Relaxed crystal structures

ScIn3 (I4/mmm), relaxed in r2SCAN+rVV10:
{"group": "I4/mmm", "cell": {"a": 4.318, "c": 9.694}, "sites": [["Sc", "2a", 0, 0, 0], ["In", "2b", 0, 0, 0.5], ["In", "4d", 0, 0.5, 0.25]]}

Zn3Al (I4/mmm), relaxed in r2SCAN+rVV10:
{"group": "I4/mmm", "cell": {"a": 3.885, "c": 7.783}, "sites": [["Zn", "2a", 0, 0, 0], ["Zn", "4d", 0, 0.5, 0.25], ["Al", "2b", 0, 0, 0.5]]}

TiAl3 (I4/mmm), relaxed in r2SCAN+rVV10:
{"group": "I4/mmm", "cell": {"a": 3.818, "c": 8.549}, "sites": [["Ti", "2a", 0, 0, 0], ["Al", "2b", 0, 0, 0.5], ["Al", "4d", 0, 0.5, 0.25]]}
